Relaxed structures from a DFT study of interstitial N at the 90° Shockley partial in Si (Fd-3m)

They can include metastable forms and reference structures, such as a clean host or a free molecule. Learned potentials proposed many of the starting structures, and made any amorphous part.

The defect in the dipole's cell (NSi576, charge -1), relaxed in r2SCAN:
577
Lattice="18.8433 -18.9121 -0.0004 21.0148 18.9121 -0.0003 0 0 15.3992" pbc="T T T"
Si 16.458 -12.99 0.036
Si 23.084 -12.996 0.045
Si 18.671 -12.207 0.035
Si 25.257 -12.162 0.042
Si 11.953 -9.811 0.024
Si 18.634 -9.848 -0.001
Si 25.223 -9.829 -0.002
Si 7.474 -6.653 0.046
Si 9.705 -5.784 0.044
Si 30.859 3.512 0.024
Si 30.782 5.884 0.024
Si 32.997 6.718 0.034
Si 26.263 9.048 -0.001
Si 28.499 9.861 0.026
Si 15.151 12.189 0.028
Si 21.749 12.21 0.032
Si 17.329 13.013 0.032
Si 23.965 12.997 0.041
Si 21.008 -16.154 0.091
Si 16.557 -15.35 0.069
Si 9.694 -3.368 0.066
Si 31.672 -2.755 0.07
Si 5.062 -2.748 0.101
Si 35.361 2.765 0.076
Si 8.651 2.896 0.13
Si 4.341 3.564 0.097
Si 17.225 15.367 0.074
Si 23.865 15.357 0.08
Si 19.407 16.166 0.08
Si 37.945 -0.387 0.151
Si 2.478 0.4 0.175
Si 35.691 0.409 0.193
Si 4.736 -0.393 0.251
N 27.619 -0.357 0.273
Si 31.111 -0.427 0.252
Si 9.093 0.618 0.533
Si 11.362 0.629 1.429
Si 15.751 -0.393 1.702
Si 13.149 -3.469 1.829
Si 19.891 -3.548 1.85
Si 15.45 -2.738 1.829
Si 28.578 -0.694 1.76
Si 22.398 -0.402 1.8
Si 18.015 0.396 1.77
Si 24.652 0.375 1.78
Si 18.297 2.745 1.827
Si 25.009 2.718 1.836
Si 11.781 2.911 1.789
Si 27.334 3.427 1.806
Si 20.537 3.545 1.842
Si 13.996 3.599 1.81
Si 14.056 5.938 1.848
Si 21.931 -9.868 1.927
Si 15.296 -9.836 1.926
Si 28.518 -9.797 1.875
Si 17.526 -9.056 1.92
Si 24.124 -9.073 1.924
Si 30.718 -6.771 1.861
Si 17.555 -6.693 1.884
Si 24.129 -6.741 1.895
Si 26.328 -5.998 1.885
Si 19.786 -5.907 1.882
Si 32.88 -5.92 1.932
Si 13.085 -5.849 1.88
Si 26.37 -3.684 1.878
Si 28.563 -2.988 1.907
Si 22.124 -2.752 1.852
Si 27.365 5.826 1.869
Si 20.64 5.906 1.875
Si 29.612 6.636 1.945
Si 16.261 6.711 1.871
Si 22.876 6.692 1.884
Si 9.688 6.799 1.868
Si 16.276 9.057 1.904
Si 22.902 9.058 1.917
Si 11.898 9.822 1.868
Si 25.134 9.843 1.925
Si 18.474 9.859 1.915
Si 18.431 12.214 1.949
Si 17.691 -16.146 2.003
Si 19.888 -15.358 2.008
Si 13.098 -13.009 1.968
Si 19.781 -13.005 1.967
Si 15.323 -12.207 1.958
Si 21.977 -12.216 1.965
Si 10.818 -9.018 1.952
Si 10.827 -6.615 1.958
Si 6.316 -5.885 1.976
Si 32.793 -3.57 1.967
Si 6.242 -3.513 2.013
Si 34.947 -2.732 1.99
Si 8.464 -2.648 2.027
Si 31.956 2.699 2
Si 5.441 2.766 2.033
Si 34.184 3.53 1.995
Si 7.571 3.658 2.043
Si 7.51 5.989 1.973
Si 29.613 9.039 1.952
Si 25.105 12.215 1.96
Si 20.631 13.004 1.96
Si 20.523 15.36 1.997
Si 22.723 16.15 2.011
Si 1.404 -0.401 2.092
Si 34.5 -0.392 2.072
Si 39.009 0.406 2.075
Si 32.151 0.328 2.203
Si 5.806 0.419 2.201
Si 8.087 -0.311 2.391
Si 12.38 -0.302 3.425
Si 14.674 0.408 3.602
Si 12.025 -2.643 3.745
Si 19.074 -0.399 3.71
Si 27.786 0.33 3.66
Si 21.326 0.403 3.728
Si 15.005 2.752 3.727
Si 10.78 3.759 3.74
Si 20.845 -9.061 3.847
Si 27.418 -9.072 3.812
Si 14.167 -9.049 3.847
Si 27.414 -6.759 3.806
Si 14.194 -6.667 3.81
Si 20.868 -6.704 3.815
Si 29.635 -6.086 3.801
Si 16.448 -5.903 3.803
Si 23.077 -5.907 3.813
Si 29.638 -3.792 3.803
Si 23.168 -3.553 3.79
Si 16.546 -3.539 3.763
Si 18.806 -2.752 3.77
Si 25.378 -2.769 3.779
Si 25.578 -0.408 3.759
Si 28.363 2.644 3.784
Si 21.624 2.754 3.764
Si 17.229 3.541 3.754
Si 23.894 3.534 3.763
Si 17.329 5.899 3.789
Si 23.984 5.899 3.803
Si 10.784 6.063 3.78
Si 13.002 6.746 3.777
Si 19.545 6.699 3.802
Si 26.242 6.66 3.798
Si 26.261 9.046 3.841
Si 12.998 9.067 3.794
Si 19.571 9.059 3.834
Si 21.787 9.848 3.845
Si 15.188 9.862 3.824
Si 21.006 -16.157 3.94
Si 16.551 -15.354 3.921
Si 16.455 -12.994 3.888
Si 23.082 -13.002 3.897
Si 18.669 -12.209 3.886
Si 25.255 -12.172 3.895
Si 11.927 -9.85 3.876
Si 18.632 -9.85 3.851
Si 25.22 -9.842 3.852
Si 7.473 -6.653 3.896
Si 9.704 -5.784 3.894
Si 9.694 -3.369 3.916
Si 31.742 -2.854 3.937
Si 5.063 -2.75 3.949
Si 35.353 2.76 3.925
Si 30.71 3.374 3.896
Si 4.34 3.56 3.948
Si 30.712 5.792 3.885
Si 32.945 6.661 3.888
Si 28.495 9.861 3.876
Si 15.142 12.204 3.852
Si 21.749 12.209 3.878
Si 17.324 13.015 3.872
Si 23.965 12.996 3.888
Si 17.213 15.369 3.907
Si 23.866 15.356 3.927
Si 19.396 16.164 3.921
Si 37.89 -0.394 3.977
Si 2.479 0.398 4.023
Si 35.607 0.393 3.995
Si 8.654 2.895 3.98
Si 4.737 -0.394 4.1
Si 31.22 -0.577 4.235
Si 9.098 0.617 4.383
Si 29.016 -0.626 5.33
Si 11.369 0.63 5.281
Si 15.744 -0.393 5.557
Si 18.003 0.398 5.63
Si 11.784 2.911 5.64
Si 28.522 -9.811 5.731
Si 30.736 -6.805 5.728
Si 17.549 -6.696 5.735
Si 24.153 -6.708 5.739
Si 13.082 -5.852 5.73
Si 19.779 -5.908 5.735
Si 26.358 -5.941 5.721
Si 26.41 -3.605 5.697
Si 13.146 -3.471 5.679
Si 19.88 -3.549 5.705
Si 28.619 -2.91 5.677
Si 15.446 -2.739 5.681
Si 22.108 -2.746 5.71
Si 22.335 -0.393 5.686
Si 24.559 0.411 5.676
Si 18.293 2.747 5.679
Si 24.957 2.75 5.708
Si 20.533 3.547 5.693
Si 27.254 3.5 5.698
Si 14 3.598 5.662
Si 14.058 5.938 5.699
Si 20.638 5.907 5.724
Si 27.332 5.873 5.74
Si 16.263 6.712 5.716
Si 22.873 6.694 5.732
Si 9.69 6.788 5.721
Si 16.276 9.059 5.744
Si 11.906 9.795 5.729
Si 13.09 -13.019 5.815
Si 19.785 -13 5.816
Si 15.316 -12.212 5.806
Si 21.983 -12.207 5.815
Si 21.942 -9.853 5.776
Si 15.29 -9.841 5.776
Si 17.521 -9.059 5.77
Si 10.813 -9.023 5.802
Si 24.138 -9.05 5.771
Si 10.825 -6.618 5.807
Si 32.904 -5.965 5.797
Si 6.315 -5.885 5.825
Si 32.837 -3.63 5.845
Si 31.951 2.659 5.841
Si 34.174 3.521 5.839
Si 7.511 5.984 5.825
Si 29.594 6.632 5.799
Si 29.608 9.036 5.802
Si 22.899 9.059 5.766
Si 25.132 9.842 5.772
Si 18.476 9.857 5.762
Si 18.43 12.213 5.792
Si 25.104 12.214 5.807
Si 20.631 13.002 5.806
Si 20.522 15.359 5.84
Si 17.692 -16.146 5.85
Si 19.89 -15.355 5.856
Si 6.241 -3.514 5.862
Si 34.973 -2.752 5.851
Si 8.464 -2.648 5.876
Si 1.39 -0.404 5.928
Si 38.986 0.402 5.9
Si 5.442 2.764 5.882
Si 7.572 3.654 5.892
Si 22.721 16.149 5.855
Si 34.586 -0.405 5.972
Si 5.809 0.418 6.048
Si 32.29 0.305 6.104
Si 8.089 -0.311 6.239
Si 12.384 -0.301 7.28
Si 28.015 0.315 7.277
Si 25.726 -0.398 7.513
Si 14.68 0.409 7.463
Si 27.421 -6.739 7.645
Si 29.638 -6.058 7.636
Si 29.641 -3.754 7.609
Si 16.543 -3.538 7.616
Si 23.191 -3.538 7.629
Si 18.8 -2.75 7.625
Si 25.41 -2.745 7.61
Si 12.025 -2.643 7.596
Si 19.056 -0.397 7.579
Si 21.295 0.413 7.61
Si 28.396 2.655 7.591
Si 15.008 2.754 7.582
Si 21.604 2.761 7.628
Si 17.232 3.544 7.611
Si 23.866 3.552 7.635
Si 10.78 3.754 7.592
Si 17.329 5.904 7.643
Si 10.786 6.058 7.633
Si 13.005 6.736 7.633
Si 16.458 -12.989 7.735
Si 23.086 -12.997 7.745
Si 18.672 -12.204 7.734
Si 25.258 -12.165 7.742
Si 11.929 -9.847 7.725
Si 18.637 -9.844 7.699
Si 25.225 -9.832 7.699
Si 20.851 -9.053 7.695
Si 27.422 -9.058 7.656
Si 14.167 -9.047 7.696
Si 7.472 -6.651 7.745
Si 14.194 -6.666 7.661
Si 20.878 -6.695 7.661
Si 16.446 -5.902 7.654
Si 23.091 -5.894 7.658
Si 9.704 -5.784 7.743
Si 30.73 3.38 7.738
Si 30.719 5.797 7.73
Si 23.97 5.913 7.664
Si 19.548 6.696 7.657
Si 26.222 6.688 7.665
Si 32.95 6.666 7.735
Si 13.005 9.055 7.654
Si 19.57 9.057 7.686
Si 26.252 9.065 7.7
Si 15.199 9.839 7.679
Si 21.788 9.844 7.698
Si 28.493 9.863 7.726
Si 15.164 12.172 7.712
Si 21.748 12.207 7.728
Si 17.338 13.004 7.726
Si 23.964 12.993 7.738
Si 21.01 -16.155 7.786
Si 16.557 -15.349 7.768
Si 9.694 -3.368 7.766
Si 31.769 -2.883 7.791
Si 5.06 -2.75 7.797
Si 37.939 -0.392 7.841
Si 35.36 2.761 7.771
Si 8.653 2.894 7.83
Si 4.343 3.563 7.795
Si 17.238 15.357 7.764
Si 23.862 15.354 7.776
Si 19.415 16.161 7.774
Si 4.734 -0.395 7.942
Si 2.477 0.399 7.859
Si 35.681 0.402 7.872
Si 31.318 -0.597 8.124
Si 9.094 0.616 8.233
Si 29.069 -0.609 9.094
Si 11.362 0.628 9.131
Si 15.752 -0.393 9.421
Si 26.438 -3.586 9.532
Si 13.147 -3.469 9.531
Si 19.897 -3.54 9.55
Si 28.652 -2.887 9.506
Si 15.447 -2.737 9.535
Si 22.132 -2.735 9.549
Si 22.419 -0.386 9.505
Si 18.017 0.397 9.507
Si 24.681 0.404 9.47
Si 18.296 2.748 9.54
Si 24.985 2.75 9.546
Si 11.783 2.909 9.492
Si 27.283 3.493 9.523
Si 13.997 3.598 9.515
Si 15.297 -9.834 9.624
Si 21.949 -9.846 9.624
Si 28.522 -9.801 9.577
Si 17.528 -9.052 9.619
Si 24.145 -9.04 9.618
Si 30.734 -6.784 9.571
Si 17.558 -6.69 9.583
Si 24.165 -6.696 9.584
Si 32.918 -5.986 9.644
Si 19.79 -5.9 9.582
Si 26.37 -5.925 9.563
Si 13.083 -5.85 9.581
Si 20.537 3.545 9.565
Si 14.058 5.937 9.555
Si 20.638 5.906 9.586
Si 27.343 5.871 9.577
Si 29.602 6.638 9.644
Si 16.262 6.712 9.573
Si 22.873 6.691 9.601
Si 9.69 6.795 9.568
Si 29.611 9.04 9.649
Si 16.278 9.058 9.608
Si 22.899 9.058 9.625
Si 11.904 9.811 9.574
Si 25.13 9.847 9.633
Si 18.477 9.855 9.616
Si 18.434 12.21 9.649
Si 17.705 -16.141 9.697
Si 19.9 -15.349 9.703
Si 13.099 -13.01 9.662
Si 19.792 -12.994 9.663
Si 15.325 -12.204 9.655
Si 21.988 -12.2 9.663
Si 10.815 -9.019 9.651
Si 10.826 -6.615 9.656
Si 6.313 -5.883 9.674
Si 32.868 -3.659 9.69
Si 6.239 -3.512 9.711
Si 34.993 -2.758 9.699
Si 8.461 -2.647 9.726
Si 31.973 2.669 9.688
Si 5.441 2.766 9.731
Si 34.193 3.532 9.687
Si 7.57 3.657 9.741
Si 7.511 5.988 9.673
Si 25.101 12.218 9.663
Si 20.634 13.001 9.659
Si 20.527 15.357 9.697
Si 22.726 16.148 9.709
Si 1.418 -0.401 9.779
Si 34.643 -0.405 9.826
Si 39.032 0.411 9.754
Si 5.801 0.418 9.896
Si 32.371 0.326 9.962
Si 8.082 -0.311 10.088
Si 12.374 -0.302 11.129
Si 28.068 0.342 11.055
Si 14.666 0.409 11.31
Si 25.429 -2.739 11.449
Si 12.022 -2.643 11.446
Si 19.128 -0.399 11.434
Si 25.795 -0.397 11.357
Si 28.426 2.672 11.425
Si 15.003 2.752 11.433
Si 10.778 3.758 11.441
Si 18.644 -9.838 11.547
Si 25.228 -9.827 11.547
Si 14.174 -9.04 11.545
Si 20.857 -9.047 11.543
Si 27.424 -9.048 11.503
Si 14.2 -6.66 11.509
Si 20.887 -6.689 11.509
Si 27.426 -6.727 11.491
Si 29.641 -6.034 11.482
Si 16.454 -5.897 11.503
Si 23.101 -5.886 11.504
Si 29.655 -3.725 11.46
Si 16.556 -3.533 11.464
Si 23.206 -3.529 11.472
Si 18.82 -2.747 11.474
Si 21.412 0.394 11.473
Si 21.644 2.75 11.485
Si 17.225 3.545 11.462
Si 23.917 3.52 11.503
Si 17.327 5.903 11.496
Si 23.991 5.891 11.521
Si 10.783 6.063 11.482
Si 13 6.748 11.483
Si 19.543 6.701 11.51
Si 26.243 6.667 11.52
Si 12.998 9.071 11.505
Si 19.57 9.06 11.54
Si 15.193 9.852 11.539
Si 21.01 -16.153 11.638
Si 16.574 -15.342 11.614
Si 16.469 -12.982 11.582
Si 23.086 -12.994 11.594
Si 18.681 -12.198 11.582
Si 25.259 -12.161 11.591
Si 11.935 -9.839 11.573
Si 7.472 -6.649 11.594
Si 9.703 -5.782 11.592
Si 9.692 -3.367 11.616
Si 31.806 -2.902 11.623
Si 5.062 -2.748 11.65
Si 35.383 2.769 11.616
Si 30.756 3.398 11.584
Si 4.343 3.565 11.645
Si 30.732 5.811 11.575
Si 32.962 6.676 11.583
Si 26.26 9.052 11.552
Si 21.787 9.85 11.551
Si 28.496 9.866 11.573
Si 15.154 12.189 11.584
Si 21.749 12.211 11.583
Si 17.335 13.005 11.58
Si 23.965 12.998 11.593
Si 17.232 15.355 11.626
Si 23.865 15.358 11.63
Si 19.412 16.161 11.628
Si 37.976 -0.388 11.683
Si 2.481 0.401 11.719
Si 35.737 0.416 11.715
Si 8.651 2.896 11.679
Si 4.737 -0.393 11.798
Si 31.45 -0.607 11.944
Si 9.089 0.618 12.082
Si 29.22 -0.609 12.78
Si 11.358 0.629 12.981
Si 28.644 -2.839 13.35
Si 15.751 -0.392 13.254
Si 18.016 0.397 13.327
Si 11.779 2.91 13.34
Si 28.52 -9.796 13.426
Si 30.72 -6.761 13.429
Si 17.564 -6.685 13.431
Si 24.168 -6.691 13.433
Si 19.797 -5.898 13.43
Si 26.375 -5.912 13.411
Si 13.087 -5.846 13.429
Si 26.435 -3.569 13.384
Si 13.149 -3.467 13.378
Si 19.911 -3.537 13.399
Si 15.45 -2.737 13.38
Si 22.155 -2.742 13.405
Si 22.541 -0.402 13.398
Si 24.884 0.356 13.414
Si 18.298 2.747 13.381
Si 25.052 2.72 13.426
Si 20.539 3.546 13.4
Si 27.351 3.465 13.399
Si 13.993 3.599 13.363
Si 14.055 5.939 13.401
Si 20.64 5.906 13.429
Si 27.371 5.853 13.438
Si 16.259 6.712 13.423
Si 22.876 6.692 13.44
Si 9.689 6.799 13.417
Si 11.898 9.83 13.427
Si 13.115 -12.996 13.51
Si 19.79 -12.994 13.515
Si 15.336 -12.196 13.501
Si 21.988 -12.2 13.513
Si 15.304 -9.826 13.473
Si 21.95 -9.845 13.473
Si 10.822 -9.011 13.499
Si 17.533 -9.048 13.467
Si 24.146 -9.037 13.467
Si 10.829 -6.61 13.505
Si 6.315 -5.885 13.526
Si 32.898 -5.946 13.516
Si 32.016 2.686 13.518
Si 34.218 3.547 13.527
Si 7.511 5.99 13.523
Si 29.62 6.653 13.492
Si 16.276 9.058 13.459
Si 22.902 9.058 13.47
Si 29.617 9.051 13.496
Si 25.134 9.842 13.48
Si 18.475 9.859 13.468
Si 18.432 12.214 13.504
Si 25.104 12.215 13.512
Si 20.632 13.005 13.512
Si 20.526 15.361 13.55
Si 17.7 -16.14 13.552
Si 19.896 -15.35 13.555
Si 32.821 -3.608 13.586
Si 6.24 -3.513 13.563
Si 34.972 -2.75 13.555
Si 8.462 -2.648 13.577
Si 1.411 -0.399 13.638
Si 39.02 0.411 13.621
Si 5.44 2.767 13.582
Si 7.57 3.659 13.591
Si 22.725 16.152 13.561
Si 34.697 -0.39 13.652
Si 5.803 0.42 13.75
Si 32.461 0.353 13.806
Si 8.083 -0.311 13.94
Si 28.962 0.42 14.862
Si 12.378 -0.302 14.975
Si 14.673 0.408 15.152
Si 27.41 -6.728 15.344
Si 29.615 -6.006 15.338
Si 29.58 -3.689 15.332
Si 23.177 -3.577 15.335
Si 16.557 -3.531 15.31
Si 25.393 -2.83 15.336
Si 18.818 -2.748 15.316
Si 12.025 -2.643 15.294
Si 19.099 -0.398 15.252
Si 21.362 0.4 15.268
Si 28.623 2.734 15.283
Si 15.004 2.752 15.278
Si 21.634 2.752 15.318
Si 17.228 3.543 15.306
Si 23.904 3.531 15.326
Si 10.776 3.759 15.29
Si 17.328 5.901 15.342
Si 10.782 6.064 15.33
Si 12.999 6.747 15.329
Si 12.997 9.068 15.348
Si 20.847 -9.063 15.394
Si 14.187 -9.025 15.395
Si 27.419 -9.048 15.352
Si 14.207 -6.65 15.359
Si 20.871 -6.708 15.36
Si 16.459 -5.892 15.351
Si 23.083 -5.923 15.36
Si 25.898 -0.539 15.393
Si 23.989 5.897 15.357
Si 19.545 6.699 15.355
Si 26.244 6.662 15.362
Si 19.571 9.059 15.387
Si 21.787 9.849 15.397
Si 15.191 9.851 15.386
